Relaxed structures from a DFT study of interstitial H near the interface of GeO2 on Ge(001)

They can include metastable forms and reference structures, such as a clean host or a free molecule. Learned potentials proposed many of the starting structures, and made any amorphous part.

A periodic cell (Ge248H13O126, net moment 1 μB), relaxed in HSE06:
387
Lattice="11.3532 11.3532 0 -11.3532 11.3532 0 0.4811 -0.3806 28.5721" pbc="T T T"
H -7.02 9.3 0.066
H 4.334 9.299 0.068
O -6.341 16.186 0.14
O 5.017 16.182 0.138
O -5.547 11.895 0.575
O 5.806 11.896 0.572
O -2.769 8.236 0.814
O -8.192 14.178 0.849
O 3.163 14.177 0.848
O -2.771 19.588 0.813
H -0.184 5.433 1.035
H -0.189 16.786 1.034
Ge 2.023 7.42 1.292
Ge -1.584 9.472 1.33
Ge -4.151 12.708 1.321
Ge 7.204 12.709 1.315
Ge 2.024 18.774 1.292
Ge -1.585 20.824 1.328
Ge 1.971 13 1.449
Ge -1.161 4.365 1.532
Ge -7.491 9.163 1.498
Ge 3.86 9.161 1.499
Ge -9.38 13 1.453
Ge -7.076 15.378 1.529
Ge 4.279 15.377 1.526
Ge -1.165 15.718 1.532
Ge -3.893 7.112 1.661
Ge -3.896 18.464 1.66
Ge 0.196 8.382 2.672
Ge -8.3 11.17 2.72
Ge -2.747 11.19 2.661
Ge 3.051 11.169 2.718
Ge 8.604 11.191 2.655
Ge 0.196 19.735 2.67
Ge 0.176 2.744 2.759
Ge 2.936 5.632 2.761
Ge -5.446 14.126 2.84
Ge 0.174 14.097 2.756
Ge 5.91 14.125 2.836
Ge 2.938 16.985 2.757
Ge -5.614 8.354 2.863
Ge 5.737 8.352 2.865
Ge -2.61 5.585 3.03
Ge -2.614 16.938 3.03
Ge -1.279 12.609 4.093
Ge 10.071 12.609 4.088
Ge 1.549 4.187 4.199
Ge -9.833 9.871 4.153
Ge -4.165 9.859 4.176
Ge 1.522 9.869 4.156
Ge 7.186 9.862 4.17
Ge -6.861 12.595 4.171
Ge 4.492 12.594 4.165
Ge 1.546 15.542 4.192
Ge -4.092 4.153 4.314
Ge 4.399 6.9 4.282
Ge -1.135 7.03 4.276
Ge -4.094 15.507 4.319
Ge 4.399 18.256 4.276
Ge -1.139 18.384 4.272
Ge -8.329 14.072 5.543
Ge 3.022 14.073 5.531
Ge -2.637 2.681 5.607
Ge -8.391 8.415 5.583
Ge -2.676 8.45 5.573
Ge 2.964 8.413 5.589
Ge 0.111 11.247 5.598
Ge -2.637 14.034 5.609
Ge -2.679 19.808 5.566
Ge 0.106 22.602 5.592
Ge 0.205 5.572 5.697
Ge -5.496 11.245 5.675
Ge 5.856 11.244 5.671
Ge -5.537 16.887 5.717
Ge 0.203 16.927 5.691
Ge 5.815 16.889 5.706
Ge -1.244 4.126 7.04
Ge -4.081 7.012 7.005
Ge -6.956 9.811 7.021
Ge -1.288 9.839 7.049
Ge 4.404 9.809 7.025
Ge -9.79 12.678 6.962
Ge 1.574 12.68 6.962
Ge -1.248 15.486 7.035
Ge -4.081 18.376 7.004
Ge -1.292 21.195 7.041
Ge 1.615 6.992 7.082
Ge -4.062 12.656 7.065
Ge 7.29 12.657 7.061
Ge -6.946 15.439 7.08
Ge 4.395 15.45 7.061
Ge 1.607 18.354 7.076
Ge -2.682 5.574 8.413
Ge -5.512 8.4 8.438
Ge -8.387 11.257 8.39
Ge 2.979 11.257 8.397
Ge 0.191 14.079 8.439
Ge -2.684 16.939 8.407
Ge 0.138 19.762 8.447
Ge 0.189 2.72 8.454
Ge 3.018 5.548 8.495
Ge 0.146 8.401 8.45
Ge 5.846 8.404 8.451
Ge -2.673 11.245 8.508
Ge 8.679 11.246 8.502
Ge -5.492 14.048 8.492
Ge 5.847 14.062 8.463
Ge 3.009 16.91 8.484
Ge -4.095 4.174 9.838
Ge -9.775 9.834 9.824
Ge 1.597 9.822 9.826
Ge 4.393 12.65 9.844
Ge -4.059 15.523 9.849
Ge -1.226 1.313 9.89
Ge 1.597 4.12 9.907
Ge -6.907 6.979 9.879
Ge -1.27 6.963 9.859
Ge 4.463 6.965 9.891
Ge -4.1 9.792 9.891
Ge 7.24 9.824 9.899
Ge -6.958 12.612 9.851
Ge -1.194 12.652 9.881
Ge 1.58 15.49 9.895
Ge -1.283 18.334 9.857
Ge -2.656 2.785 11.248
Ge -8.352 8.428 11.25
Ge -2.564 14.157 11.242
Ge 0.197 -0.133 11.286
Ge 5.859 5.525 11.318
Ge 0.148 5.554 11.282
Ge -2.677 8.374 11.303
Ge 3.025 8.428 11.256
Ge 8.664 8.391 11.306
Ge -5.601 11.146 11.277
Ge 0.213 11.208 11.281
Ge 5.776 11.239 11.283
Ge -8.31 14.052 11.327
Ge 3.019 14.068 11.307
Ge 0.145 16.929 11.277
Ge 5.844 16.898 11.298
H -5.329 13.911 11.444
Ge -4.388 12.971 12.393
Ge 1.577 7.016 12.627
Ge 7.2 12.744 12.575
Ge 1.588 18.358 12.635
Ge 1.626 1.252 12.724
Ge -1.254 4.157 12.739
Ge -4.124 6.967 12.722
Ge 7.231 6.974 12.728
Ge -1.237 9.819 12.679
Ge 10.133 9.801 12.69
Ge 1.628 12.607 12.717
Ge 4.424 15.5 12.738
Ge 4.416 4.157 12.78
Ge -7.001 9.802 12.777
Ge 4.378 9.836 12.761
Ge -1.223 15.534 12.757
Ge -2.782 11.372 13.805
Ge 8.626 11.318 13.889
Ge 0.216 2.689 14.086
Ge 2.942 5.628 14.095
Ge -5.59 8.352 14.148
Ge 0.221 8.391 14.12
Ge 5.774 8.372 14.149
Ge 0.231 14.049 14.087
Ge 5.849 14.066 14.146
Ge 2.965 16.956 14.088
Ge 0.233 19.73 14.129
Ge -2.688 5.594 14.152
Ge -5.536 14.1 14.246
Ge -2.685 16.957 14.163
Ge -8.366 11.238 14.286
Ge 2.994 11.241 14.272
Ge -4.087 9.907 15.259
Ge 7.301 9.868 15.311
Ge -1.333 12.64 15.324
Ge 10.058 12.613 15.371
Ge 1.599 4.145 15.494
Ge -1.202 6.981 15.536
Ge 1.625 15.482 15.501
Ge -4.104 4.164 15.559
Ge 4.25 7.048 15.621
Ge -4.098 15.549 15.603
Ge -1.185 18.321 15.557
Ge 4.261 18.376 15.628
Ge 1.538 9.792 15.703
Ge -6.867 12.619 15.697
Ge 4.514 12.62 15.653
Ge 1.545 21.129 15.721
Ge -2.217 8.982 16.514
Ge 9.159 8.952 16.562
Ge -0.491 10.801 16.674
Ge 10.883 10.779 16.72
Ge -2.418 2.889 16.786
Ge -2.407 14.255 16.796
Ge 3.3 3.061 16.932
Ge -0.035 5.288 16.888
Ge 5.616 5.483 16.894
Ge -5.337 11.132 16.91
Ge 6.023 11.136 16.904
Ge 3.33 14.393 16.922
Ge -0.005 16.63 16.892
Ge 5.634 16.809 16.881
O -1.285 4.118 17.309
Ge 2.93 8.425 17.279
O -1.231 15.44 17.325
Ge 2.936 19.758 17.282
O 4.474 4.266 17.51
O 4.497 15.598 17.514
H -4.427 11.974 17.804
H 6.916 11.987 17.806
O -2.958 8.831 18.127
H 0.561 5.664 18.225
O -4.964 6.412 18.175
O 6.369 6.431 18.194
O 8.417 8.803 18.173
H 0.595 17.011 18.226
O -0.525 11.523 18.306
O 10.835 11.502 18.35
O -2.895 13.521 18.334
O 8.457 13.515 18.329
O 2.506 2.494 18.405
Ge -6.66 9.723 18.391
Ge 4.693 9.736 18.393
O 2.537 13.823 18.394
O 2.075 7.451 18.562
O 2.085 18.794 18.576
O -0.689 7.526 19.312
O -7.387 11.075 19.268
O 3.964 11.087 19.268
O -0.675 18.851 19.357
Ge -2.171 8.425 19.624
O -5.853 8.72 19.612
O 5.502 8.739 19.622
O -4.6 15.266 19.577
O 6.755 15.256 19.573
Ge -4.993 7.211 19.729
Ge 6.354 7.226 19.75
O 1.092 9.742 19.671
Ge -2.156 19.753 19.672
O 1.104 21.078 19.702
Ge 0.942 8.011 19.784
Ge -3.103 14.376 19.831
Ge 8.254 14.368 19.828
Ge 0.959 19.347 19.808
Ge -0.278 10.81 19.868
Ge 11.086 10.789 19.91
Ge 2.616 2.968 20.076
Ge 2.62 14.316 20.062
O -1.703 3.979 20.184
O -1.711 15.347 20.191
O 3.866 4.157 20.289
O 3.864 15.51 20.288
O -3.394 7.487 20.412
O 7.953 7.478 20.447
O -1.658 9.884 20.444
O 1.137 3.763 20.503
O 9.713 9.857 20.493
O 1.13 15.105 20.465
Ge -5.837 15.769 20.723
Ge 5.517 15.761 20.717
O -5.699 6.132 20.92
O 5.642 6.139 20.932
Ge -7.37 11.583 20.922
Ge 3.982 11.586 20.924
O 0.161 12.073 20.945
O 0.169 0.71 20.974
O -8.465 12.92 21.068
O 2.887 12.924 21.07
O -3.319 13.269 21.157
O 8.037 13.263 21.156
Ge -0.389 3.884 21.321
O -5.751 12.067 21.347
Ge -0.383 15.234 21.309
O 5.602 12.065 21.35
O 1.211 7.582 21.451
O 1.242 18.917 21.473
O -7.828 10.235 21.912
O 3.523 10.236 21.91
O -0.461 5.411 22.109
Ge -4.776 13.279 22.118
Ge 6.58 13.276 22.118
O -0.438 16.752 22.114
O -5.46 14.887 22.181
O 5.895 14.884 22.178
O -0.656 2.723 22.584
O -5.668 8.402 22.589
O 5.684 8.404 22.588
Ge -0.08 12.43 22.634
O -0.65 14.07 22.57
Ge -0.084 1.083 22.656
Ge 0.419 6.734 22.77
Ge 0.431 18.076 22.784
Ge -6.915 9.497 23.192
Ge 4.437 9.498 23.19
O -1.222 11.298 23.245
O 10.12 11.311 23.265
O 3.42 2.875 23.643
O -0.909 7.548 23.612
O 3.414 14.235 23.638
O -0.907 18.891 23.61
O 1.322 1.004 23.684
O -3.648 6.415 23.701
O 1.327 12.352 23.662
O 6.983 12.893 23.75
O -3.651 17.766 23.701
Ge -5.235 7.165 23.771
Ge 6.115 7.164 23.769
O -4.373 12.897 23.75
O 1.714 6.277 23.85
O 1.715 17.624 23.879
H 3.935 3.581 24.043
O 4.669 6.143 23.963
H 3.931 14.934 24.048
O 4.674 17.496 23.969
O -8.103 8.625 24.123
O 3.248 8.627 24.12
O -6.294 10.816 24.149
O 5.058 10.817 24.148
Ge 3.186 6.938 24.543
Ge 2.117 2.253 24.607
Ge -2.117 6.714 24.598
O -3.407 10.385 24.602
O 7.942 10.381 24.613
Ge 2.112 13.6 24.595
Ge -2.119 18.064 24.598
Ge 3.192 18.291 24.555
Ge -4.773 11.467 24.65
Ge 6.578 11.466 24.651
O 0.993 3.545 24.904
Ge -1.802 11.073 24.882
Ge 9.546 11.068 24.9
O 0.979 14.884 24.898
O -1.311 5.247 25.108
O -1.314 16.597 25.111
O -5.311 8.216 25.175
O 6.038 8.214 25.174
O -0.903 9.785 25.613
O 10.455 9.776 25.612
H 9.534 12.337 25.728
H -1.811 12.35 25.696
Ge -0.123 4.31 25.983
O -2.627 7.61 26.021
O -8.547 12.886 26.037
O 2.804 12.88 26.024
Ge -0.123 15.659 25.982
O -2.629 18.963 26.019
O 3.067 6.686 26.268
O -4.921 12.018 26.299
O 6.426 12.019 26.299
O 3.08 18.045 26.281
Ge -4.259 8 26.531
Ge 7.091 7.999 26.528
O -9.668 10.229 26.468
O 1.683 10.227 26.467
O -0.979 3.014 26.796
O -0.982 14.366 26.8
O 0.485 7.754 26.935
Ge 0.182 9.461 26.908
O 0.49 19.104 26.938
Ge 0.186 20.811 26.908
Ge -8.689 11.516 27.084
Ge 2.663 11.516 27.079
O 0.833 5.121 27.209
O 0.842 16.469 27.202
O -4.953 6.602 27.295
O 6.398 6.601 27.294
Ge 1.737 6.623 27.427
Ge 1.741 17.972 27.43
O -4.455 9.444 27.488
O 6.895 9.443 27.486
O -7.151 10.774 27.453
O 4.199 10.773 27.454
Ge -5.414 10.925 27.553
Ge 5.936 10.925 27.552
O -3.237 4.342 27.677
O -3.243 15.692 27.677
Ge -1.994 3.224 28.218
Ge -1.998 14.576 28.22
Ge -4.402 5.408 28.447
Ge -4.405 16.761 28.446
O -0.507 21.265 28.449
O -0.506 9.913 28.451
O -9.552 12.001 28.518
O 1.801 12.007 28.512
O 8.617 13.012 28.549
O -2.738 13.01 28.553

A periodic cell (Ge248H13O126, charge -1), relaxed in HSE06:
387
Lattice="11.3532 11.3532 0 -11.3532 11.3532 0 0.4811 -0.3806 28.5721" pbc="T T T"
H -7.032 9.303 0.064
H 4.326 9.301 0.063
O -6.346 16.19 0.139
O 5.006 16.196 0.128
O -5.55 11.898 0.572
O 5.805 11.897 0.572
O -2.776 8.24 0.803
O -8.198 14.184 0.846
O 3.159 14.187 0.824
O -2.774 19.593 0.807
H -0.197 5.437 1.029
H -0.2 16.797 1.028
Ge 2.02 7.427 1.297
Ge -1.591 9.476 1.323
Ge -4.156 12.713 1.322
Ge 7.2 12.711 1.321
Ge 2.018 18.78 1.299
Ge -1.59 20.829 1.33
Ge 1.972 13.012 1.438
Ge -1.17 4.37 1.535
Ge -7.5 9.169 1.497
Ge 3.857 9.17 1.496
Ge -9.386 13.006 1.454
Ge -7.082 15.384 1.529
Ge 4.271 15.384 1.515
Ge -1.17 15.728 1.535
Ge -3.901 7.118 1.654
Ge -3.899 18.472 1.662
Ge 0.188 8.391 2.669
Ge -8.307 11.175 2.721
Ge -2.751 11.194 2.657
Ge 3.047 11.184 2.707
Ge 8.602 11.194 2.663
Ge 0.177 14.105 2.748
Ge 0.188 19.741 2.675
Ge 0.169 2.75 2.759
Ge 2.932 5.638 2.764
Ge -5.453 14.131 2.84
Ge 5.898 14.134 2.831
Ge 2.932 16.986 2.756
Ge -5.62 8.358 2.858
Ge 5.733 8.361 2.862
Ge -2.622 5.594 3.026
Ge -2.62 16.946 3.032
Ge 1.514 9.89 4.14
Ge -1.275 12.616 4.079
Ge 10.069 12.613 4.094
Ge 1.537 4.195 4.199
Ge -9.84 9.877 4.157
Ge -4.172 9.864 4.172
Ge 7.183 9.865 4.178
Ge -6.869 12.6 4.172
Ge 4.485 12.604 4.166
Ge 1.54 15.547 4.196
Ge -4.106 4.162 4.31
Ge 4.394 6.913 4.28
Ge -1.146 7.037 4.271
Ge -4.102 15.515 4.319
Ge 4.394 18.258 4.271
Ge -1.146 18.39 4.279
Ge -8.337 14.081 5.539
Ge 3.014 14.079 5.537
Ge -2.651 2.69 5.598
Ge -8.394 8.415 5.578
Ge 2.954 8.441 5.567
Ge -2.684 8.457 5.571
Ge 0.105 11.256 5.595
Ge -2.63 14.039 5.589
Ge -2.686 19.807 5.579
Ge 0.107 22.609 5.604
Ge 0.197 5.588 5.694
Ge -5.497 11.252 5.671
Ge 5.851 11.255 5.672
Ge -5.551 16.893 5.716
Ge 0.198 16.933 5.697
Ge 5.809 16.898 5.711
Ge -1.26 4.134 7.026
Ge -4.087 7.023 7.012
Ge -6.957 9.809 7.012
Ge -1.297 9.848 7.045
Ge 4.398 9.818 7.02
Ge 10.058 9.844 7.048
Ge -9.787 12.687 6.974
Ge -4.05 12.671 7.042
Ge 1.564 12.686 6.969
Ge -1.255 15.488 7.036
Ge -4.091 18.371 7.017
Ge 1.613 7.026 7.056
Ge 7.29 12.662 7.063
Ge -6.967 15.452 7.076
Ge 4.391 15.456 7.066
Ge 1.605 18.36 7.079
Ge 0.146 2.714 8.442
Ge -2.687 5.581 8.415
Ge -5.515 8.414 8.448
Ge 0.137 8.412 8.441
Ge -8.396 11.227 8.392
Ge 2.972 11.26 8.4
Ge 0.176 14.08 8.449
Ge -2.692 16.928 8.424
Ge 2.987 5.577 8.473
Ge 5.833 8.411 8.454
Ge -2.683 11.254 8.497
Ge 8.677 11.251 8.509
Ge -5.499 14.048 8.451
Ge 5.845 14.067 8.465
Ge 3.006 16.916 8.49
Ge 0.136 19.763 8.456
Ge -4.093 4.175 9.842
Ge 1.498 4.187 9.844
Ge -9.798 9.842 9.848
Ge 1.577 9.833 9.828
Ge -6.928 12.579 9.796
Ge 4.391 12.651 9.846
Ge -4.111 15.528 9.843
Ge -1.221 1.294 9.908
Ge -6.91 6.988 9.885
Ge -1.287 6.988 9.861
Ge 4.442 6.976 9.884
Ge -4.12 9.829 9.901
Ge 7.238 9.824 9.898
Ge -1.236 12.67 9.888
Ge 1.573 15.493 9.897
Ge -1.288 18.334 9.863
H 4.299 4.042 10.002
Ge 3.356 3.069 10.963
Ge -2.648 2.788 11.248
Ge -2.661 14.146 11.246
Ge 0.251 -0.077 11.339
Ge -5.507 5.551 11.298
Ge 0.109 5.572 11.294
Ge 5.857 5.566 11.321
Ge -8.342 8.447 11.258
Ge -2.695 8.396 11.301
Ge 3.015 8.439 11.254
Ge 8.683 8.416 11.312
Ge -5.588 11.218 11.302
Ge 0.19 11.223 11.28
Ge 5.777 11.241 11.285
Ge 3.016 14.07 11.308
Ge 0.136 16.924 11.286
Ge 1.594 6.999 12.628
Ge -9.537 12.744 12.574
Ge 7.208 12.744 12.573
Ge -4.165 12.751 12.571
Ge 1.591 18.363 12.633
Ge -4.119 6.97 12.726
Ge 7.252 6.996 12.716
Ge -1.224 9.804 12.688
Ge 10.16 9.827 12.677
Ge 1.623 12.605 12.716
Ge -1.259 15.516 12.74
Ge 4.426 15.502 12.736
Ge -1.243 4.139 12.762
Ge 4.47 4.196 12.819
Ge -7 9.842 12.792
Ge 4.377 9.837 12.762
Ge -2.737 11.321 13.883
Ge 8.64 11.322 13.889
Ge 0.274 2.632 14.025
Ge 2.95 5.61 14.121
Ge -5.583 8.367 14.142
Ge 0.236 8.372 14.117
Ge 5.783 8.376 14.144
Ge 0.214 14.04 14.078
Ge 5.854 14.067 14.141
Ge 2.968 16.96 14.084
Ge 0.239 19.739 14.126
Ge -2.681 5.59 14.155
Ge -5.498 14.052 14.181
Ge -2.685 16.961 14.154
Ge 2.989 11.236 14.274
Ge -8.418 11.27 14.257
Ge -4.055 9.864 15.305
Ge 7.307 9.874 15.307
Ge -1.299 12.611 15.364
Ge 10.09 12.618 15.354
Ge 1.598 4.099 15.484
Ge -1.18 6.96 15.544
Ge 1.619 15.479 15.482
Ge -1.182 18.322 15.543
Ge -4.095 4.156 15.562
Ge 4.269 7.041 15.621
Ge 4.514 12.621 15.645
Ge -4.09 15.52 15.568
Ge 4.271 18.379 15.62
Ge 1.548 9.773 15.712
Ge -6.854 12.593 15.653
Ge 1.562 21.125 15.724
Ge -2.193 8.943 16.547
Ge 9.163 8.951 16.554
Ge -0.471 10.772 16.706
Ge 10.893 10.772 16.708
Ge -2.398 2.878 16.779
Ge -2.397 14.25 16.789
Ge 3.33 3.039 16.904
Ge -0.015 5.258 16.88
Ge 5.635 5.46 16.874
Ge -5.33 11.129 16.905
Ge 6.026 11.14 16.898
Ge 3.327 14.395 16.907
Ge -0.005 16.631 16.877
Ge 5.638 16.805 16.873
O -1.288 4.121 17.325
Ge 2.948 8.408 17.277
O -1.228 15.44 17.326
Ge 2.938 19.742 17.284
O 4.486 4.256 17.501
O 4.488 15.603 17.506
H -4.429 11.969 17.811
H 6.907 11.993 17.81
H 0.583 5.647 18.214
O -4.957 6.399 18.175
O 6.396 6.404 18.178
O -2.926 8.791 18.163
O 8.429 8.786 18.169
H 0.607 17.013 18.204
O -0.518 11.49 18.341
O 10.832 11.491 18.345
O -2.882 13.518 18.332
O 8.468 13.508 18.327
O 2.543 2.464 18.384
Ge -6.65 9.711 18.381
Ge 4.704 9.727 18.383
O 2.54 13.816 18.384
O 2.1 7.434 18.571
O 2.111 18.772 18.599
O -7.384 11.058 19.267
O 3.972 11.071 19.269
O -0.664 7.484 19.354
O -0.662 18.831 19.365
O -5.83 8.717 19.607
O 5.521 8.725 19.604
O -4.607 15.246 19.569
O 6.747 15.239 19.567
Ge -4.982 7.202 19.726
Ge 6.37 7.209 19.727
Ge -2.147 8.383 19.659
O 1.111 9.715 19.697
Ge -2.144 19.734 19.665
O 1.111 21.064 19.692
Ge 0.97 7.983 19.798
Ge -3.103 14.369 19.826
Ge 8.253 14.362 19.82
Ge 0.972 19.333 19.81
Ge -0.265 10.774 19.898
Ge 11.091 10.772 19.898
Ge 2.621 2.953 20.05
Ge 2.619 14.307 20.05
O -1.717 3.988 20.197
O -1.722 15.352 20.2
O 3.855 4.156 20.288
O 3.857 15.505 20.287
O -3.387 7.455 20.434
O 7.963 7.46 20.44
O 1.126 3.732 20.457
O -1.633 9.84 20.486
O 9.723 9.838 20.49
O 1.124 15.09 20.451
Ge -5.843 15.761 20.71
Ge 5.513 15.756 20.709
O -5.703 6.125 20.914
O 5.647 6.131 20.915
Ge -7.368 11.573 20.914
Ge 3.984 11.578 20.92
O 0.182 0.687 20.969
O 0.174 12.047 20.964
O -8.456 12.917 21.059
O 2.89 12.918 21.061
O -3.318 13.263 21.154
O 8.036 13.258 21.151
Ge -0.382 3.87 21.305
Ge -0.382 15.231 21.304
O -5.749 12.053 21.351
O 5.602 12.056 21.357
O 1.251 7.553 21.466
O 1.248 18.922 21.483
O -7.832 10.234 21.915
O 3.521 10.234 21.915
O -0.429 5.386 22.115
Ge -4.777 13.274 22.111
Ge 6.58 13.273 22.112
O -0.425 16.747 22.115
O -5.466 14.88 22.171
O 5.891 14.879 22.172
Ge -0.076 1.069 22.646
O -0.646 2.708 22.568
O -5.671 8.399 22.586
O 5.685 8.401 22.588
Ge -0.081 12.427 22.642
O -0.645 14.068 22.566
Ge 0.437 6.716 22.776
Ge 0.437 18.073 22.787
Ge -6.916 9.495 23.191
Ge 4.438 9.496 23.191
O -1.236 11.311 23.256
O 10.124 11.302 23.26
O 3.412 2.878 23.641
O -0.901 7.533 23.602
O 3.407 14.235 23.632
O -0.903 18.886 23.613
O 1.325 0.995 23.682
O -3.646 6.414 23.7
O 1.323 12.348 23.675
O -4.375 12.896 23.746
O 6.982 12.895 23.747
O -3.647 17.766 23.702
Ge -5.234 7.165 23.769
Ge 6.119 7.164 23.77
O 1.719 6.269 23.876
O 1.718 17.622 23.886
H 3.926 3.585 24.041
O 4.675 6.141 23.97
H 3.925 14.938 24.035
O 4.676 17.495 23.974
O -8.1 8.624 24.126
O 3.252 8.623 24.124
O -6.294 10.813 24.15
O 5.059 10.814 24.151
Ge 2.113 2.248 24.604
Ge -2.113 6.713 24.594
Ge 3.193 6.937 24.556
O -3.409 10.385 24.611
O 7.944 10.383 24.609
Ge -4.775 11.469 24.649
Ge 6.579 11.468 24.65
Ge 2.112 13.6 24.598
Ge -2.116 18.063 24.6
Ge 3.195 18.291 24.561
O 0.98 3.533 24.901
Ge -1.805 11.073 24.893
Ge 9.548 11.07 24.895
O 0.978 14.881 24.904
O -1.314 5.246 25.114
O -1.315 16.595 25.114
O -5.306 8.221 25.169
O 6.044 8.216 25.174
O -0.893 9.781 25.602
O 10.453 9.778 25.614
H -1.815 12.343 25.719
H 9.537 12.342 25.718
Ge -0.123 4.308 25.986
O -2.621 7.619 26.012
O -8.548 12.887 26.034
O 2.813 12.88 26.022
Ge -0.123 15.66 25.988
O -2.626 18.963 26.02
O 3.079 6.691 26.281
O -4.925 12.021 26.298
O 6.43 12.021 26.298
O 3.081 18.048 26.287
Ge -4.254 8.005 26.525
Ge 7.095 8 26.531
O -9.671 10.232 26.467
O 1.687 10.226 26.463
O -0.982 3.015 26.801
O -0.984 14.369 26.805
O 0.49 7.751 26.928
Ge 0.186 9.458 26.903
O 0.49 19.105 26.933
Ge 0.185 20.812 26.91
Ge -8.691 11.518 27.084
Ge 2.665 11.515 27.076
O 0.842 5.119 27.204
O 0.844 16.472 27.203
O -4.947 6.602 27.279
O 6.398 6.603 27.293
Ge 1.741 6.623 27.434
O -7.152 10.774 27.447
O 4.202 10.774 27.448
Ge 1.741 17.976 27.436
O -4.455 9.447 27.484
O 6.9 9.447 27.485
Ge -5.416 10.927 27.552
Ge 5.939 10.927 27.552
O -3.246 4.337 27.674
O -3.247 15.696 27.677
Ge -2 3.225 28.222
Ge -2.002 14.582 28.225
Ge -4.406 5.412 28.441
O -0.511 9.914 28.441
O -0.508 21.267 28.45
O -9.553 12.005 28.516
O 1.798 12.008 28.504
Ge -4.408 16.764 28.451
O -2.744 13.015 28.552
O 8.613 13.011 28.55
